Relaxed surfaces of Tb3GeSe2 (Immm)

Miller indices refer to the conventional cell with roughly a = 4.1 Å, b = 5.8 Å, c = 12.4 Å. A slab's termination, or an adsorbate's site, needn't be the most stable one. Unless it was free, the lattice is the bulk crystal's, which may come from another functional.

A (103) slab with N added as an adsorbate (3 Ge, 1 N, 6 Se and 9 Tb atoms), relaxed in RPBE with the first 12 atoms held:
19
Lattice="5.8715 0 0 -2.9357 8.8811 0 0 0 21.4585" pbc="T T F"
Ge 0 3 6.373
Se 0 8.861 6.395
Se 2.936 5.948 6.467
Tb 2.936 2.969 6.649
Tb 0 0.093 6.688
Tb 0 5.847 6.695
Tb 0 2.891 9.408
Ge 0 0.014 9.479
Tb 2.936 0.014 9.479
Se 2.935 3.001 9.47
Se 0.001 5.907 9.489
Tb 2.936 6.018 9.551
Tb -0.007 0.061 12.262
Se 0.157 2.925 12.354
Se 2.922 0.1 12.486
Tb 3.079 3.244 12.465
Tb -0.3 5.894 12.506
Ge 2.688 6.114 12.641
N 3.907 4.911 13.546

A (103) slab (3 Ge, 6 Se and 9 Tb atoms), relaxed in RPBE with the first 12 atoms held:
18
Lattice="5.8715 0 0 -2.9357 8.8811 0 0 0 21.4585" pbc="T T F"
Ge 0 3 6.373
Se 0 8.861 6.395
Se 2.936 5.948 6.467
Tb 2.936 2.969 6.649
Tb 0 0.093 6.688
Tb 0 5.847 6.695
Tb 0 2.891 9.408
Ge 0 0.014 9.479
Tb 2.936 0.014 9.479
Se 2.935 3.001 9.47
Se 0.001 5.907 9.489
Tb 2.936 6.018 9.551
Tb 2.935 3.067 12.266
Tb -0.002 5.942 12.305
Tb 2.936 8.815 12.264
Se 2.936 0.052 12.549
Se 0 2.96 12.481
Ge 2.934 5.909 12.583

A (010) slab (3 Ge, 6 Se and 9 Tb atoms), relaxed in RPBE:
18
Lattice="4.1834 0 0 0 12.5695 0 0 0 21.2515" pbc="T T F"
Se 2.092 2.079 7.547
Se 2.092 10.49 7.547
Ge 2.092 6.285 7.623
Tb 0 4.289 7.811
Tb 0 8.28 7.811
Tb 0 0 7.876
Ge 0 0 10.626
Tb 2.092 1.994 10.626
Se 0 4.154 10.626
Tb 2.092 6.285 10.626
Se 0 8.415 10.626
Tb 2.092 10.576 10.626
Tb 0 0 13.376
Tb 0 4.289 13.44
Tb 0 8.28 13.44
Ge 2.092 6.285 13.629
Se 2.092 2.079 13.705
Se 2.092 10.49 13.705

A (010) slab with N added as an adsorbate (6 Ge, 1 N, 12 Se and 18 Tb atoms), relaxed in RPBE with the first 24 atoms held:
37
Lattice="8.3668 0 0 0 12.5695 0 0 0 21.2515" pbc="T T F"
Se 2.092 2.079 6.297
Se 6.275 2.079 6.297
Se 2.092 10.49 6.297
Se 6.275 10.49 6.297
Ge 2.092 6.285 6.373
Ge 6.275 6.285 6.373
Tb 0 0 6.626
Tb 4.183 0 6.626
Tb 0 4.289 6.561
Tb 4.183 4.289 6.561
Tb 0 8.28 6.561
Tb 4.183 8.28 6.561
Ge 0 0 9.376
Ge 4.183 0 9.376
Tb 2.092 1.994 9.376
Tb 6.275 1.994 9.376
Se 0 4.154 9.376
Se 4.183 4.154 9.376
Tb 2.092 6.285 9.376
Tb 6.275 6.285 9.376
Se 0 8.415 9.376
Se 4.183 8.415 9.376
Tb 2.092 10.576 9.376
Tb 6.275 10.576 9.376
Tb 0.001 0 12.133
Tb 4.186 0 12.133
Tb 4.239 4.16 12.173
Ge 6.085 6.285 12.239
Tb 4.239 8.41 12.173
Tb 0.032 4.442 12.376
Tb 0.032 8.127 12.376
Se 2.084 2.065 12.453
Se 6.292 2.054 12.475
Ge 2.314 6.285 12.468
Se 2.084 10.504 12.453
Se 6.292 10.515 12.475
N 0.582 6.285 13.375

A (010) slab with N added as an adsorbate (6 Ge, 1 N, 12 Se and 18 Tb atoms), relaxed in RPBE with the first 24 atoms held:
37
Lattice="8.3668 0 0 0 12.5695 0 0 0 21.2515" pbc="T T F"
Se 2.092 2.079 6.297
Se 6.275 2.079 6.297
Se 2.092 10.49 6.297
Se 6.275 10.49 6.297
Ge 2.092 6.285 6.373
Ge 6.275 6.285 6.373
Tb 0 0 6.626
Tb 4.183 0 6.626
Tb 0 4.289 6.561
Tb 4.183 4.289 6.561
Tb 0 8.28 6.561
Tb 4.183 8.28 6.561
Ge 0 0 9.376
Ge 4.183 0 9.376
Tb 2.092 1.994 9.376
Tb 6.275 1.994 9.376
Se 0 4.154 9.376
Se 4.183 4.154 9.376
Tb 2.092 6.285 9.376
Tb 6.275 6.285 9.376
Se 0 8.415 9.376
Se 4.183 8.415 9.376
Tb 2.092 10.576 9.376
Tb 6.275 10.576 9.376
Tb 0 0 12.125
Tb 4.183 0 12.133
Tb 0 4.241 12.198
Tb 0 8.329 12.198
Tb 4.183 4.274 12.273
Tb 4.183 8.294 12.273
Ge 2.04 6.285 12.449
Ge 6.327 6.285 12.449
Se 2.087 2.056 12.458
Se 6.28 2.056 12.458
Se 2.087 10.514 12.458
Se 6.28 10.514 12.458
N 4.183 6.284 13.152

A (010) slab with N added as an adsorbate (6 Ge, 1 N, 12 Se and 18 Tb atoms), relaxed in RPBE with the first 24 atoms held:
37
Lattice="8.3668 0 0 0 12.5695 0 0 0 21.2515" pbc="T T F"
Se 2.092 2.079 6.297
Se 6.275 2.079 6.297
Se 2.092 10.49 6.297
Se 6.275 10.49 6.297
Ge 2.092 6.285 6.373
Ge 6.275 6.285 6.373
Tb 0 0 6.626
Tb 4.183 0 6.626
Tb 0 4.289 6.561
Tb 4.183 4.289 6.561
Tb 0 8.28 6.561
Tb 4.183 8.28 6.561
Ge 0 0 9.376
Ge 4.183 0 9.376
Tb 2.092 1.994 9.376
Tb 6.275 1.994 9.376
Se 0 4.154 9.376
Se 4.183 4.154 9.376
Tb 2.092 6.285 9.376
Tb 6.275 6.285 9.376
Se 0 8.415 9.376
Se 4.183 8.415 9.376
Tb 2.092 10.576 9.376
Tb 6.275 10.576 9.376
N 5.117 6.285 11.346
Tb 0.036 0 12.124
Tb 4.251 0 12.125
Tb 0.179 4.199 12.227
Tb 4.354 4.44 12.22
Tb 4.354 8.129 12.22
Tb 0.179 8.371 12.227
Se 2.167 2.04 12.432
Se 6.333 2.069 12.441
Se 2.167 10.529 12.432
Se 6.333 10.501 12.441
Ge 2.079 6.285 12.585
Ge 6.632 6.285 12.693
